Relaxed crystal structures

Ba3Cu3Sc3InO12 (I222), relaxed in r2SCAN+U:
{"group": "I222", "cell": {"a": 8.42, "b": 11.94, "c": 12.009}, "sites": [["Ba", "4e", 0.2517, 0, 0], ["Ba", "8k", 0.2493, 0.223, 0.2786], ["Cu", "2c", 0, 0, 0.5], ["Cu", "2d", 0, 0.5, 0], ["Cu", "8k", 0.2481, 0.106, 0.6033], ["Sc", "4g", 0, 0.2403, 0], ["Sc", "4h", 0.5, 0.2431, 0], ["Sc", "4i", 0, 0, 0.2415], ["In", "4j", 0, 0.5, 0.2577], ["O", "8k", 0.0008, 0.1274, 0.1275], ["O", "8k", 0.0019, 0.3686, 0.3745], ["O", "8k", 0.0181, 0.1154, 0.6151], ["O", "8k", 0.0214, 0.3841, 0.1138], ["O", "8k", 0.2461, 0.0031, 0.7334], ["O", "8k", 0.2493, 0.264, 0.0009]]}

Ba4Cu3ScO9 (Pm-3n), relaxed in r2SCAN+U:
{"group": "Pm-3n", "cell": {"a": 7.95}, "sites": [["Ba", "8e", 0.25, 0.25, 0.25], ["Sc", "2a", 0, 0, 0], ["Cu", "6b", 0, 0.5, 0.5], ["O", "12f", 0.2656, 0, 0], ["O", "6c", 0.25, 0, 0.5]]}

BaCuO2 (P42/mmc), relaxed in r2SCAN+U:
{"group": "P4_2/mmc", "cell": {"a": 3.914, "c": 7.882}, "sites": [["Ba", "2f", 0.5, 0.5, 0.25], ["Cu", "2a", 0, 0, 0], ["O", "2e", 0, 0, 0.25], ["O", "2c", 0, 0.5, 0]]}

Ba4Cu3O7 (I-43m), relaxed in r2SCAN+U:
{"group": "I-43m", "cell": {"a": 7.719}, "sites": [["Ba", "8c", 0.2037, 0.2037, 0.2037], ["Cu", "6b", 0, 0.5, 0.5], ["O", "12d", 0.25, 0.5, 0], ["O", "2a", 0, 0, 0]]}

Ba4Cu3O6(O2) (R3m), relaxed in r2SCAN+U:
{"group": "R3m", "cell": {"a": 10.911, "c": 6.824}, "sites": [["Ba", "3a", 0, 0, 0.48], ["Ba", "9b", 0.1436, 0.8564, 0.8857], ["Cu", "9b", 0.4996, 0.5004, 0.0273], ["O", "18c", 0.2529, -0.0004, 0.5286], ["O", "3a", 0, 0, 0.0835], ["O", "3a", 0, 0, 0.8668]]}

BaCu2O4 (I41/a), relaxed in r2SCAN+U:
{"group": "I4_1/a", "origin": 2, "cell": {"a": 6.27, "c": 9.478}, "sites": [["Ba", "4b", 0, 0.25, 0.625], ["Cu", "8c", 0, 0, 0], ["O", "16f", 0.2452, 0.1045, 0.0813]]}

CuO (C2/c), relaxed in r2SCAN+U:
{"group": "C2/c", "cell": {"a": 4.478, "b": 3.672, "c": 5.174, "beta": 93.76}, "sites": [["Cu", "4c", 0.25, 0.25, 0], ["O", "4e", 0, 0.4725, 0.25]]}

Ba4Cu3O7 (P42/mmc), relaxed in r2SCAN+U:
{"group": "P4_2/mmc", "cell": {"a": 7.971, "c": 7.553}, "sites": [["Ba", "8n", 0.2474, 0.2474, 0.25], ["Cu", "2a", 0, 0, 0], ["Cu", "2c", 0, 0.5, 0], ["Cu", "2b", 0.5, 0.5, 0], ["O", "4j", 0.2407, 0, 0], ["O", "4l", 0.2559, 0, 0.5], ["O", "4m", 0.2483, 0.5, 0], ["O", "2f", 0.5, 0.5, 0.25]]}
